Relaxed point defects in Y2Ru2O7 (Fd-3m)

Each is one defect in a periodic cell, named by the atoms that it adds and removes. Nearby atoms may have rearranged, and its site needn't be the most stable one. Unless it was free, the lattice is the bulk crystal's, which may come from another functional.

One Ru vacancy (O56Ru15Y16, net moment 2 μB), relaxed in r2SCAN:
87
Lattice="-10.1499 0 0 5.0749 -5.0749 -10.145 0 -20.2997 -20.2901" pbc="T T T"
Ru 0.064 -22.797 -27.852
Y 5.069 -22.832 -27.893
Y 2.495 -22.794 -25.363
Ru -2.497 -22.802 -25.299
O -1.356 -21.661 -24.392
O -3.859 -21.976 -24.115
O 3.295 -19.036 -24.099
O 1.348 -21.265 -24.007
O -0.935 -18.96 -24.016
O -6.294 -21.544 -23.682
Ru 2.497 -20.364 -22.873
Y -2.496 -20.307 -22.874
Ru -0.028 -17.814 -22.875
Y 5.056 -17.778 -22.828
O 1.241 -19.047 -22.005
O -6.359 -19.435 -21.571
O 0.838 -16.511 -21.574
O 3.794 -16.498 -21.561
O -1.255 -18.62 -21.529
O -3.805 -19.034 -21.158
Y -7.599 -17.776 -20.29
Ru -2.553 -17.753 -20.293
Ru 0.002 -15.227 -20.29
O -1.276 -16.491 -19.428
O -3.839 -16.885 -19.079
O -8.876 -19.019 -19.019
O -5.939 -19.015 -19.009
O -1.649 -19.014 -19.011
O 1.286 -16.063 -19.006
O -6.328 -16.466 -18.575
Ru -7.561 -15.197 -17.706
Y -2.582 -15.22 -17.719
Y -5.068 -12.728 -17.706
O 1.262 -13.959 -16.921
O -4.11 -16.573 -16.573
O -6.415 -14.29 -16.564
O -8.437 -16.453 -16.455
O -1.255 -16.485 -16.484
O -1.216 -13.556 -16.479
O -3.714 -13.869 -16.188
Ru -2.572 -12.728 -15.281
Y 0 -15.225 -15.229
Y -7.571 -12.728 -15.218
Y -5.075 -10.15 -15.206
Ru 0.004 -10.154 -15.218
O -1.277 -11.438 -14.388
O -8.904 -13.958 -13.958
O -3.847 -11.862 -13.98
O -3.814 -8.895 -13.951
O 3.406 -8.934 -13.956
O 1.264 -11.025 -13.945
O -0.898 -8.888 -13.94
O -6.341 -11.412 -13.514
Ru -7.629 -10.16 -12.673
Y -2.542 -10.144 -12.687
Ru -0.003 -7.618 -12.678
O 1.258 -8.893 -11.821
O -8.498 -11.425 -11.42
O -6.354 -9.269 -11.406
O -1.286 -8.501 -11.424
O 0.859 -6.36 -11.405
O -3.415 -6.311 -11.356
O 3.805 -6.329 -11.395
O -3.809 -8.874 -11.007
Y -0.01 -10.132 -10.164
Y -7.602 -7.623 -10.145
Ru -2.547 -7.597 -10.142
Ru 0.004 -5.079 -10.145
Y 5.058 -5.064 -10.126
O -1.266 -6.345 -9.277
O -8.896 -8.88 -8.896
O -5.956 -8.871 -8.884
O -1.68 -8.894 -8.906
O -3.8 -6.727 -8.87
O 1.285 -5.934 -8.885
O -6.332 -6.333 -8.469
Ru -5.065 -7.596 -7.617
Y -2.522 -5.056 -7.607
Ru 2.543 -5.072 -7.613
O 1.244 -3.856 -6.753
O -8.474 -6.291 -6.32
O -4.199 -6.339 -6.345
O -1.267 -6.321 -6.332
O -6.337 -4.177 -6.35
O -1.263 -3.295 -6.337
O -3.787 -3.798 -5.902
Y -0.005 -2.493 -2.571
